Relaxed surfaces of Fe3Mn2Sb4 (P42/m)

Miller indices refer to the conventional cell with roughly a = 9.6 Å, c = 3.9 Å. A slab's termination, or an adsorbate's site, needn't be the most stable one. Unless it was free, the lattice is the bulk crystal's, which may come from another functional.

A (110) slab (12 Fe, 8 Mn and 16 Sb atoms, net moment 59.7 μB), relaxed in r2SCAN:
36
Lattice="3.8661 0 0 0 13.6333 0 0 0 25.9733" pbc="T T F"
Sb 0 4.742 7.19
Sb 1.933 11.843 7.269
Mn 0 9.923 7.487
Sb 1.933 8.131 7.999
Sb 0 1.202 8.143
Fe 1.933 3.106 8.209
Mn 1.933 5.653 8.97
Fe 0 11.978 9.241
Fe 0 3.629 9.635
Fe 1.933 10.357 9.587
Fe 0 8.785 9.982
Mn 1.933 1.462 10.109
Sb 0 6.027 10.938
Fe 1.933 4.099 11.142
Sb 1.933 12.634 11.064
Mn 0 10.839 11.567
Sb 0 2.21 11.847
Sb 1.933 8.927 11.939
Sb 1.933 4.706 14.034
Sb 0 11.423 14.126
Mn 0 2.794 14.406
Fe 1.933 9.535 14.831
Sb 1.933 0.999 14.909
Sb 0 7.606 15.036
Mn 1.933 12.171 15.865
Fe 0 4.848 15.992
Fe 0 10.004 16.338
Fe 1.933 3.276 16.386
Fe 0 1.656 16.732
Mn 1.933 7.98 17.004
Fe 1.933 10.527 17.764
Sb 0 12.432 17.831
Sb 1.933 5.503 17.974
Mn 0 3.711 18.487
Sb 1.933 1.79 18.705
Sb 0 8.891 18.783

A (101) slab (30 Fe, 20 Mn and 40 Sb atoms, net moment 147.6 μB), relaxed in r2SCAN:
90
Lattice="9.6402 0 0 0 10.3865 0 0 0 31.6593" pbc="T T F"
Sb 5.936 3.456 7.458
Sb 7.675 7.575 7.501
Sb 1.3 7.754 7.526
Sb 4.503 6.01 7.95
Sb 2.351 2.431 8.251
Mn 1.707 10.217 8.671
Sb 7.317 0.839 8.759
Mn 2.041 5.249 8.927
Fe 7 5.439 8.933
Fe 4.739 1.466 9.005
Fe 9.369 6.727 9.3
Sb 4.105 9.31 9.521
Fe 4.284 3.773 9.614
Sb 9.182 4.142 9.636
Fe 6.179 7.617 9.747
Mn 8.44 8.994 9.799
Mn 6.769 3.132 10.144
Fe 1.623 8.034 10.182
Mn 3.002 1.305 10.778
Fe 5.818 0.562 11.001
Fe 7.881 6.381 11.058
Sb 0.701 0.04 11.222
Sb 5.439 5.387 11.285
Mn 0.863 5.833 11.438
Sb 2.426 3.774 11.695
Fe 4.839 2.692 11.924
Sb 6.886 8.719 12.114
Fe 9.577 8.028 12.234
Sb 7.427 2.103 12.556
Sb 2.702 7.452 12.571
Sb 4.118 0.367 13.16
Mn 8.741 10.306 13.318
Sb 8.818 5.62 13.45
Mn 6.486 4.364 13.572
Fe 4.023 5.12 13.605
Fe 1.584 9.607 13.86
Mn 3.095 2.732 14.152
Fe 8.072 8.08 14.487
Fe 5.59 2.206 14.691
Mn 0.955 7.164 14.673
Sb 0.702 1.587 14.805
Sb 5.7 6.75 14.914
Sb 6.963 10.283 15.51
Sb 2.213 4.948 15.589
Fe 4.82 4.317 15.83
Fe 0 9.51 15.83
Sb 7.427 3.687 16.071
Sb 2.678 8.738 16.149
Sb 3.941 1.885 16.745
Sb 8.938 7.047 16.855
Mn 8.685 1.471 16.986
Fe 4.051 6.428 16.969
Fe 1.568 0.554 17.172
Mn 6.545 5.903 17.507
Fe 8.056 9.413 17.8
Fe 5.618 3.514 18.055
Mn 3.154 4.271 18.087
Sb 0.822 3.014 18.21
Mn 0.899 8.715 18.341
Sb 5.522 8.267 18.499
Sb 6.938 1.183 19.089
Sb 2.213 6.531 19.103
Fe 0.063 0.607 19.425
Sb 2.754 10.302 19.545
Fe 4.802 5.943 19.735
Sb 7.214 4.86 19.964
Mn 8.777 2.801 20.221
Sb 4.201 3.247 20.374
Sb 8.939 8.594 20.437
Fe 1.759 2.253 20.601
Fe 3.822 8.072 20.658
Mn 6.638 7.329 20.882
Fe 8.018 0.6 21.478
Mn 2.871 5.502 21.516
Fe 3.461 1.018 21.912
Mn 1.2 10.027 21.861
Sb 0.458 4.492 22.023
Fe 5.356 4.862 22.045
Sb 5.535 9.711 22.138
Fe 0.271 1.908 22.359
Fe 2.64 3.195 22.726
Mn 7.599 3.385 22.733
Fe 4.901 7.168 22.654
Sb 2.323 7.796 22.901
Mn 7.933 8.804 22.989
Sb 7.289 6.204 23.408
Sb 5.137 2.624 23.709
Sb 8.34 0.88 24.133
Sb 1.965 1.059 24.159
Sb 3.704 5.178 24.201

A (111) slab (24 Fe, 16 Mn and 32 Sb atoms, net moment 121.3 μB), relaxed in r2SCAN with the first 27 atoms held:
72
Lattice="10.3865 0 0 1.4391 10.2864 0 0 0 27.6887" pbc="T T F"
Mn 7.295 4.453 11.44
Sb 8.301 9.961 11.698
Sb 6.16 6.794 11.826
Fe 9.586 3.158 11.938
Mn 1.368 6.448 11.869
Sb 5.018 3.08 12.177
Sb 4.465 10.198 12.367
Fe 3.736 5.688 12.599
Fe 7.508 2.014 12.846
Fe 2.334 8.626 13.093
Sb 1.605 4.116 13.324
Sb 9.998 0.948 13.515
Fe 5.431 0.87 13.753
Mn 4.701 7.866 13.823
Sb 10.296 7.52 13.866
Sb 8.155 4.353 13.993
Mn 9.161 9.861 14.252
Fe 2.315 6.531 14.527
Mn 5.855 3.201 14.803
Sb 6.862 8.709 15.061
Mn 10.316 5.196 15.231
Sb 4.721 5.542 15.189
Fe 8.147 1.906 15.301
Sb 3.579 1.828 15.54
Sb 3.026 8.946 15.73
Fe 2.297 4.436 15.962
Fe 6.069 0.762 16.209
Sb 0.836 5.397 6.824
Mn 10.29 2.906 7.538
Sb 2.415 9.692 7.566
Mn 8.839 5.657 8.135
Sb 7.102 7.777 8.081
Sb 8.243 1.173 8.311
Mn 2.462 7.08 8.314
Fe 4.748 8.787 8.437
Sb 6.469 4.316 8.807
Sb 4.371 0.997 9.084
Fe 11.015 4.598 9.306
Fe 5.123 6.609 9.389
Fe 8.87 3.379 9.68
Fe 3.549 10.167 9.954
Sb 0.977 2.208 10.122
Sb 3.082 5.133 10.089
Sb 1.284 8.774 10.294
Fe 6.725 2.035 10.404
Mn 6.228 9.037 10.44
Sb 9.377 5.909 10.823
Mn 9.12 0.813 10.868
Fe 3.716 7.83 11.019
Sb 10.48 2.832 16.533
Fe 11.184 7.466 16.627
Fe 5.314 9.853 16.936
Sb 10.135 10.067 16.852
Sb 8.509 6.102 16.97
Mn 3.271 6.581 17.224
Sb 6.833 3.169 17.393
Mn 7.948 8.62 17.556
Fe 11.126 5.349 17.679
Mn 4.467 2.096 18.116
Fe 3.499 8.949 18.317
Sb 5.586 7.483 18.466
Fe 7.014 0.786 18.586
Mn 9.014 4.08 18.803
Sb 3.062 4.322 18.776
Fe 0.952 2.729 18.953
Fe 6.336 9.989 19.041
Fe 9.675 6.893 19.081
Sb 1.71 7.486 19.397
Sb 2.604 0.774 19.647
Sb 9.23 1.62 19.883
Sb 8.482 8.961 20.201
Mn 0.771 4.956 20.256

A (100) slab (12 Fe, 8 Mn and 16 Sb atoms, net moment 59.5 μB), relaxed in r2SCAN with the first 21 atoms held:
36
Lattice="3.8661 0 0 0 9.6402 0 0 0 34.0153" pbc="T T F"
Fe 1.933 4.065 11.286
Sb 1.933 8.944 12.051
Sb 0 5.586 12.506
Mn 0 1.006 12.847
Sb 1.933 2.683 13.877
Fe 0 8.177 13.888
Fe 1.933 0 14.643
Fe 0 1.463 15.398
Sb 1.933 6.957 15.408
Mn 0 8.635 16.438
Sb 0 4.055 16.78
Sb 1.933 0.696 17.235
Fe 1.933 5.575 18
Mn 1.933 3.024 18.457
Sb 0 7.412 18.767
Fe 0 4.82 19.463
Sb 0 2.228 20.159
Mn 1.933 6.616 20.469
Fe 1.933 4.065 20.926
Sb 1.933 8.944 21.691
Sb 0 5.586 22.146
Sb 0 4.166 7.206
Fe 1.933 5.559 8.555
Mn 1.933 2.91 8.715
Sb 0 7.35 8.979
Fe 0 4.797 9.921
Sb 0 2.15 10.437
Mn 1.933 6.64 10.823
Mn 0 1.029 22.48
Fe 0 8.119 23.49
Sb 1.933 2.608 23.682
Fe 1.933 9.497 24.28
Fe 0 1.207 25.009
Sb 1.933 6.915 25.044
Mn 0 8.482 26.194
Sb 1.933 0.667 26.892

A (320) slab (24 Fe, 16 Mn and 32 Sb atoms, net moment 119.9 μB), relaxed in r2SCAN with the first 36 atoms held:
72
Lattice="3.8661 0 0 0 34.7582 0 0 0 27.7805" pbc="T T F"
Mn 0 21.23 11.116
Sb 0 34.324 11.175
Sb 1.933 19.372 11.397
Mn 1.933 16.757 11.672
Fe 0 14.705 11.831
Mn 1.933 12.654 11.99
Sb 1.933 10.038 12.265
Mn 0 8.18 12.546
Sb 0 29.845 12.487
Sb 1.933 6.214 12.619
Sb 0 25.949 12.697
Fe 1.933 27.891 12.868
Fe 0 23.026 12.985
Fe 1.933 21.39 13.168
Fe 0 19.753 13.351
Fe 1.933 14.889 13.467
Sb 0 16.831 13.639
Sb 1.933 1.808 13.717
Sb 0 12.935 13.848
Mn 0 34.599 13.79
Sb 1.933 32.741 14.071
Mn 1.933 30.126 14.346
Fe 0 28.074 14.505
Mn 1.933 26.022 14.664
Sb 1.933 23.407 14.939
Sb 0 8.455 15.161
Mn 0 21.549 15.22
Sb 1.933 19.582 15.293
Sb 0 4.559 15.371
Fe 1.933 6.501 15.542
Fe 0 1.636 15.658
Fe 1.933 0 15.842
Fe 0 33.122 16.025
Fe 1.933 28.257 16.141
Sb 0 30.199 16.312
Sb 1.933 15.176 16.39
Sb 0 3.09 7.124
Sb 0 34.222 7.374
Fe 1.933 1.366 7.755
Mn 0 7.983 8.357
Sb 1.933 6.141 8.542
Sb 1.933 9.907 8.461
Mn 1.933 3.552 9.052
Fe 0 1.478 9.299
Mn 1.933 33.992 9.324
Sb 0 16.339 9.704
Sb 0 12.613 9.96
Fe 1.933 14.501 10.295
Fe 0 9.679 10.4
Fe 1.933 8.031 10.494
Fe 0 6.42 10.628
Fe 1.933 1.592 10.861
Sb 0 3.541 11.02
Sb 1.933 23.156 11.078
Mn 0 13.206 16.423
Sb 0 26.413 16.625
Sb 1.933 11.382 16.684
Mn 1.933 8.786 17.011
Fe 0 6.664 17.114
Mn 1.933 4.594 17.401
Sb 1.933 1.967 17.718
Sb 1.933 32.958 17.948
Mn 0 0.131 17.993
Fe 0 14.871 18.315
Fe 1.933 13.322 18.501
Fe 0 11.719 18.61
Fe 1.933 6.929 18.665
Sb 0 8.783 19.029
Sb 0 5.123 19.331
Sb 1.933 15.487 20.181
Sb 1.933 11.625 20.587
Mn 0 13.584 20.628

A (120) slab (18 Fe, 12 Mn and 24 Sb atoms, net moment 89.6 μB), relaxed in r2SCAN with the first 33 atoms held:
54
Lattice="3.8661 0 0 0 21.5561 0 0 0 30.43" pbc="T T F"
Sb 0 0.515 11.451
Sb 1.933 3.725 11.522
Fe 1.933 6.467 12.038
Mn 1.933 20.4 12.491
Sb 1.933 9.209 12.553
Sb 0 12.419 12.624
Fe 1.933 1.33 13.222
Mn 0 4.764 13.194
Fe 0 7.438 13.367
Sb 1.933 15.626 13.719
Sb 0 18.926 13.657
Fe 0 0 14.193
Sb 0 2.63 14.73
Sb 1.933 5.93 14.668
Fe 0 14.118 15.019
Mn 0 16.792 15.192
Fe 1.933 20.226 15.164
Sb 0 9.137 15.762
Sb 1.933 12.347 15.834
Mn 1.933 1.156 15.896
Fe 1.933 15.089 16.349
Mn 1.933 7.466 16.802
Sb 1.933 17.831 16.864
Sb 0 21.041 16.935
Fe 1.933 9.952 17.533
Mn 0 13.387 17.505
Fe 0 16.06 17.679
Sb 1.933 2.692 18.03
Sb 0 5.992 17.968
Fe 0 8.622 18.504
Sb 0 11.252 19.041
Sb 1.933 14.553 18.979
Fe 0 1.185 19.33
Sb 0 13.519 7.253
Mn 1.933 11.716 8.03
Fe 1.933 14.141 9.088
Sb 0 10.253 9.195
Sb 1.933 6.769 9.357
Fe 0 12.831 9.963
Sb 0 15.546 10.256
Fe 0 5.501 10.811
Mn 0 8.149 10.808
Fe 1.933 11.534 10.851
Mn 1.933 14.093 11.595
Fe 1.933 7.264 19.403
Mn 0 3.877 19.501
Sb 1.933 20.952 20.174
Mn 1.933 9.815 20.278
Fe 1.933 2.054 20.612
Sb 0 8.086 21.193
Sb 1.933 4.781 21.267
Fe 0 2.954 21.843
Mn 0 0.289 21.902
Sb 1.933 1.639 23.307

A (210) slab (18 Fe, 12 Mn and 24 Sb atoms, net moment 89.9 μB), relaxed in r2SCAN with the first 26 atoms held:
54
Lattice="3.8661 0 0 0 21.5561 0 0 0 29.171" pbc="T T F"
Fe 0 4.82 11.332
Fe 1.933 6.467 11.353
Sb 0 11.049 11.451
Sb 0 14.941 11.726
Fe 1.933 12.955 11.862
Sb 1.933 4.41 13.237
Mn 0 6.37 13.409
Sb 1.933 8.249 13.36
Mn 1.933 10.878 13.412
Fe 0 12.934 13.508
Mn 1.933 14.989 13.605
Mn 0 19.497 13.608
Sb 1.933 17.618 13.657
Sb 1.933 21.458 13.78
Fe 1.933 12.912 15.155
Sb 0 10.926 15.291
Sb 0 14.818 15.566
Fe 0 17.754 15.643
Fe 1.933 19.4 15.664
Fe 0 21.047 15.685
Sb 0 2.427 15.762
Sb 0 6.318 16.037
Fe 1.933 4.332 16.173
Sb 1.933 17.343 17.549
Mn 0 19.304 17.72
Sb 1.933 21.183 17.671
Sb 0 19.872 7.181
Sb 0 1.934 7.431
Fe 1.933 0.144 7.824
Mn 1.933 19.366 9.076
Sb 1.933 4.779 9.22
Mn 0 6.639 9.232
Fe 0 0.035 9.372
Mn 1.933 2.14 9.398
Sb 1.933 8.547 9.548
Fe 1.933 21.494 10.929
Sb 0 19.405 10.951
Sb 0 1.871 11.335
Fe 0 8.11 11.455
Mn 1.933 2.256 17.804
Fe 0 4.32 17.759
Mn 1.933 6.473 17.909
Sb 1.933 9.105 17.929
Mn 0 10.99 17.901
Sb 1.933 12.935 18.268
Fe 1.933 4.394 19.324
Sb 0 2.532 19.781
Sb 0 6.203 19.91
Fe 0 9.15 19.893
Fe 1.933 10.731 20.016
Fe 0 12.273 20.076
Sb 1.933 8.736 21.818
Sb 1.933 12.604 22.008
Mn 0 10.654 22.17

A (310) slab (24 Fe, 16 Mn and 32 Sb atoms, net moment 120.2 μB), relaxed in r2SCAN with the first 44 atoms held:
72
Lattice="3.8661 0 0 0 30.4849 0 0 0 31.016" pbc="T T F"
Sb 0 0.05 11.746
Mn 1.933 17.794 12.105
Fe 0 2.946 12.238
Fe 1.933 4.573 12.492
Fe 0 19.815 12.492
Fe 0 6.2 12.745
Mn 1.933 21.837 12.878
Sb 0 9.095 13.237
Sb 1.933 24.432 13.301
Mn 0 26.298 13.519
Fe 1.933 10.924 13.913
Sb 0 17.576 13.972
Sb 1.933 28.215 13.965
Sb 1.933 2.27 14.066
Sb 0 12.909 14.06
Fe 1.933 19.561 14.118
Mn 0 4.186 14.513
Sb 1.933 6.053 14.731
Sb 0 21.39 14.795
Mn 1.933 8.648 15.154
Fe 0 24.285 15.286
Fe 0 10.67 15.54
Fe 1.933 25.912 15.54
Fe 0 27.539 15.794
Mn 1.933 12.691 15.926
Sb 1.933 15.286 16.349
Sb 0 30.435 16.285
Mn 0 17.153 16.567
Fe 1.933 1.778 16.962
Sb 0 8.431 17.02
Sb 1.933 19.07 17.014
Sb 0 3.763 17.108
Sb 1.933 23.609 17.115
Fe 1.933 10.416 17.167
Mn 0 25.526 17.561
Sb 0 12.244 17.843
Sb 1.933 27.393 17.779
Mn 1.933 29.988 18.202
Fe 0 15.14 18.335
Fe 0 1.524 18.588
Fe 1.933 16.767 18.588
Fe 0 18.394 18.842
Mn 1.933 3.546 18.975
Sb 1.933 6.141 19.398
Sb 0 27.522 7.196
Sb 0 0.599 7.894
Fe 1.933 29.259 8.061
Mn 1.933 26.784 9.015
Fe 0 28.952 9.585
Mn 1.933 0.556 9.86
Sb 1.933 3.182 10.155
Sb 0 18.347 10.184
Mn 0 5.022 10.406
Sb 1.933 6.873 10.949
Sb 0 21.999 10.885
Sb 0 26.587 10.879
Fe 1.933 20.154 10.967
Fe 1.933 28.659 11.121
Mn 0 8.017 19.601
Fe 1.933 1.321 20.128
Sb 1.933 9.908 20.223
Sb 1.933 14.617 20.225
Sb 0 29.879 20.219
Mn 0 16.529 20.692
Sb 1.933 18.49 20.76
Sb 0 3.046 20.953
Fe 0 5.943 21.344
Fe 1.933 7.501 21.67
Fe 0 9.021 21.93
Sb 1.933 5.293 23.202
Mn 0 7.152 23.796
Sb 1.933 9.108 23.886
